Relaxed crystal structures

YRhSi (P4/nmm), relaxed in r2SCAN:
{"group": "P4/nmm", "origin": 2, "cell": {"a": 4.046, "c": 6.888}, "sites": [["Y", "2c", 0.25, 0.25, 0.33], ["Rh", "2a", 0.75, 0.25, 0], ["Si", "2c", 0.25, 0.25, 0.8016]]}

YPdSi (P4/nmm), relaxed in r2SCAN:
{"group": "P4/nmm", "origin": 2, "cell": {"a": 4.195, "c": 6.654}, "sites": [["Y", "2c", 0.25, 0.25, 0.3269], ["Pd", "2a", 0.75, 0.25, 0], ["Si", "2c", 0.25, 0.25, 0.7846]]}

LiRhSi (P4/nmm), relaxed in r2SCAN:
{"group": "P4/nmm", "origin": 2, "cell": {"a": 3.993, "c": 6.058}, "sites": [["Li", "2c", 0.25, 0.25, 0.3377], ["Rh", "2a", 0.75, 0.25, 0], ["Si", "2c", 0.25, 0.25, 0.7933]]}

LiPdSi (P4/nmm), relaxed in r2SCAN:
{"group": "P4/nmm", "origin": 2, "cell": {"a": 4.152, "c": 5.891}, "sites": [["Li", "2c", 0.25, 0.25, 0.3327], ["Pd", "2a", 0.75, 0.25, 0], ["Si", "2c", 0.25, 0.25, 0.7894]]}

MgPdSi (P4/nmm), relaxed in r2SCAN:
{"group": "P4/nmm", "origin": 2, "cell": {"a": 4.096, "c": 6.104}, "sites": [["Mg", "2c", 0.25, 0.25, 0.3267], ["Pd", "2a", 0.75, 0.25, 0], ["Si", "2c", 0.25, 0.25, 0.7688]]}

ScNiSi (P4/nmm), relaxed in r2SCAN:
{"group": "P4/nmm", "origin": 2, "cell": {"a": 3.797, "c": 6.368}, "sites": [["Sc", "2c", 0.25, 0.25, 0.3232], ["Ni", "2a", 0.75, 0.25, 0], ["Si", "2c", 0.25, 0.25, 0.7796]]}

ScNiSi (P4/nmm), no spin, relaxed in r2SCAN:
{"group": "P4/nmm", "origin": 2, "cell": {"a": 3.832, "c": 6.275}, "sites": [["Sc", "2c", 0.25, 0.25, 0.3204], ["Ni", "2a", 0.75, 0.25, 0], ["Si", "2c", 0.25, 0.25, 0.7857]]}

LaPdSi (P4/nmm), relaxed in r2SCAN:
{"group": "P4/nmm", "origin": 2, "cell": {"a": 4.365, "c": 6.913}, "sites": [["La", "2c", 0.25, 0.25, 0.3245], ["Pd", "2a", 0.75, 0.25, 0], ["Si", "2c", 0.25, 0.25, 0.8112]]}

MnGaSi (P4/nmm), relaxed in PBE:
{"group": "P4/nmm", "origin": 2, "cell": {"a": 3.857, "c": 5.7}, "sites": [["Ga", "2c", 0.25, 0.25, 0.3099], ["Mn", "2a", 0.75, 0.25, 0], ["Si", "2c", 0.25, 0.25, 0.741]]}

LiIrSi (P4/nmm), relaxed in PBE:
{"group": "P4/nmm", "origin": 2, "cell": {"a": 4.036, "c": 6.046}, "sites": [["Li", "2c", 0.25, 0.25, 0.3342], ["Ir", "2a", 0.75, 0.25, 0], ["Si", "2c", 0.25, 0.25, 0.7863]]}

LiPtSi (P4/nmm), relaxed in PBE:
{"group": "P4/nmm", "origin": 2, "cell": {"a": 4.214, "c": 5.846}, "sites": [["Li", "2c", 0.25, 0.25, 0.3289], ["Pt", "2a", 0.75, 0.25, 0], ["Si", "2c", 0.25, 0.25, 0.7856]]}

LiIrSi (P4/nmm), relaxed in r2SCAN:
{"group": "P4/nmm", "origin": 2, "cell": {"a": 4.017, "c": 6.044}, "sites": [["Li", "2c", 0.25, 0.25, 0.334], ["Ir", "2a", 0.75, 0.25, 0], ["Si", "2c", 0.25, 0.25, 0.7896]]}

LiOsSi (P4/nmm), relaxed in r2SCAN:
{"group": "P4/nmm", "origin": 2, "cell": {"a": 4.21, "c": 5.827}, "sites": [["Li", "2c", 0.25, 0.25, 0.3206], ["Os", "2a", 0.75, 0.25, 0], ["Si", "2c", 0.25, 0.25, 0.8227]]}

MgOsSi (P4/nmm), relaxed in PBE:
{"group": "P4/nmm", "origin": 2, "cell": {"a": 4.131, "c": 5.993}, "sites": [["Mg", "2c", 0.25, 0.25, 0.3294], ["Os", "2a", 0.75, 0.25, 0], ["Si", "2c", 0.25, 0.25, 0.7864]]}

MgOsSi (P4/nmm), relaxed in r2SCAN:
{"group": "P4/nmm", "origin": 2, "cell": {"a": 4.114, "c": 5.952}, "sites": [["Mg", "2c", 0.25, 0.25, 0.3268], ["Os", "2a", 0.75, 0.25, 0], ["Si", "2c", 0.25, 0.25, 0.788]]}
